Relaxed surfaces of PdCo4 (I4/m)

Miller indices refer to the conventional cell with roughly a = 5.7 Å, c = 3.6 Å. A slab's termination, or an adsorbate's site, needn't be the most stable one. Unless it was free, the lattice is the bulk crystal's, which may come from another functional.

A (121) slab (20 Co and 5 Pd atoms, net moment 39.6 μB), relaxed in r2SCAN+rVV10:
25
Lattice="4.3931 0 0 -2.154 6.3652 0 0 0 22.6675" pbc="T T F"
Pd 3.663 1.228 7.039
Co 1.471 2.525 7.244
Co -0.758 3.805 7.269
Co 1.49 5.027 7.271
Co -0.674 6.295 7.297
Co 2.893 0.01 9.215
Co 0.745 1.24 9.197
Co 2.945 2.46 9.213
Co -1.439 5.114 9.2
Pd 0.75 3.799 9.329
Co 2.189 1.307 11.226
Pd 0 0 11.334
Co 2.32 3.817 11.311
Co -0.081 2.549 11.357
Co 0.05 5.058 11.442
Pd 1.489 2.566 13.338
Co 3.678 1.251 13.468
Co -0.706 3.905 13.454
Co 1.494 5.125 13.471
Co -0.654 6.355 13.453
Co 2.913 0.07 15.371
Co 0.749 1.338 15.396
Co 2.997 2.56 15.399
Co 0.768 3.84 15.423
Pd -1.424 5.138 15.629

A (100) slab (16 Co and 4 Pd atoms, net moment 31.9 μB), relaxed in r2SCAN+rVV10:
20
Lattice="3.6214 0 0 0 5.6604 0 0 0 24.9595" pbc="T T F"
Co 0 3.263 7.337
Co 1.811 1.791 7.831
Pd 0 0.011 8.038
Co 1.811 3.95 8.795
Co 0 2.262 9.395
Co 1.811 0.49 9.88
Co 0 4.594 10.489
Pd 1.811 2.844 11.089
Co 0 1.103 11.616
Co 1.811 5.178 12.111
Co 0 3.313 12.848
Co 1.811 1.727 13.344
Pd 0 5.646 13.87
Co 1.811 3.897 14.47
Co 0 2.34 15.079
Co 1.811 0.568 15.565
Co 0 4.541 16.164
Pd 1.811 2.819 16.922
Co 0 1.039 17.128
Co 1.811 5.227 17.622

A (231) slab (64 Co and 16 Pd atoms, net moment 127.3 μB), relaxed in r2SCAN+rVV10:
80
Lattice="4.3931 0 0 -1.3227 18.3371 0 0 0 25.8032" pbc="T T F"
Pd 0.031 0.05 7.142
Co 1.591 7.79 7.612
Co 0.889 17.038 7.596
Co 3.744 6.686 7.842
Co 3.054 15.88 7.824
Co 1.504 5.455 8.112
Co 0.822 14.656 8.096
Co 3.05 13.414 8.329
Pd 1.524 2.893 8.411
Co 3.729 4.225 8.35
Pd 0.847 12.088 8.442
Co 3.729 1.673 9.034
Co 3.049 10.84 8.967
Co 1.553 0.461 9.147
Co 0.834 9.606 9.104
Co 3.013 8.448 9.355
Co 2.317 17.602 9.421
Co 0.807 7.202 9.691
Co 0.14 16.367 9.691
Pd 3.013 5.937 10.104
Pd 2.336 15.104 10.09
Co 0.816 4.603 10.298
Co 0.133 13.788 10.278
Co 2.99 3.413 10.544
Co 2.327 12.581 10.517
Co 0.058 11.427 10.845
Co 0.759 2.26 10.865
Co 2.263 10.179 11.092
Co 2.947 1.018 11.162
Pd 0.063 8.926 11.44
Pd -0.577 18.088 11.462
Co 2.26 7.67 11.804
Co 1.611 16.832 11.822
Co -0.522 15.585 12.05
Co 0.137 6.428 12.064
Co 2.198 5.209 12.376
Co 1.529 14.362 12.358
Co 0.049 3.984 12.527
Co -0.616 13.142 12.519
Pd 2.241 2.719 12.923
Pd 1.576 11.86 12.88
Co 0.04 1.438 13.284
Co -0.625 10.596 13.277
Co 2.288 0.217 13.445
Co 1.619 9.37 13.427
Co 3.68 8.152 13.739
Co 3.016 17.331 13.753
Co 1.556 6.909 13.999
Co 0.883 16.085 13.982
Pd 3.071 14.829 14.341
Pd 3.754 5.653 14.363
Co 0.87 13.561 14.641
Co 1.554 4.401 14.711
Co 3.058 12.32 14.938
Co 3.759 3.152 14.958
Co 1.49 1.998 15.286
Co 0.827 11.166 15.259
Co 3.684 0.792 15.526
Co 3.001 9.976 15.505
Pd 0.804 8.643 15.699
Pd 0.158 17.812 15.713
Co 3.01 7.378 16.112
Co 2.354 16.55 16.112
Co 0.804 6.131 16.448
Co 0.177 15.315 16.382
Co 2.983 4.973 16.699
Co 2.264 14.118 16.656
Co 0.768 3.74 16.836
Co 0.087 12.907 16.769
Pd 2.97 2.492 17.361
Pd 2.292 11.686 17.392
Co 0.767 1.166 17.474
Co 0.088 10.355 17.453
Co 2.313 9.124 17.691
Co 1.672 18.261 17.707
Co 0.073 7.893 17.962
Co -0.56 17.036 17.979
Co 2.225 6.789 18.191
Co 1.605 15.879 18.207
Pd -0.607 14.53 18.661

A (110) slab (12 Co and 3 Pd atoms, net moment 24.1 μB), relaxed in r2SCAN+rVV10 with the first 5 atoms held:
15
Lattice="3.6214 0 0 1.8107 4.0025 0 0 0 25.4285" pbc="T T F"
Co 1.811 1.596 11.143
Co 3.621 3.143 11.879
Co 3.621 0.859 12.69
Co 1.811 2.407 13.427
Pd 1.811 0 14.286
Co 3.621 1.509 7.307
Co 1.811 3.142 7.9
Co 1.811 0.774 8.614
Co 3.621 2.42 9.412
Pd 3.621 0.004 10.29
Co 3.621 1.592 15.124
Co 1.811 3.181 15.925
Co 1.811 0.871 16.726
Co 3.621 2.444 17.288
Pd 3.621 0.03 18.323
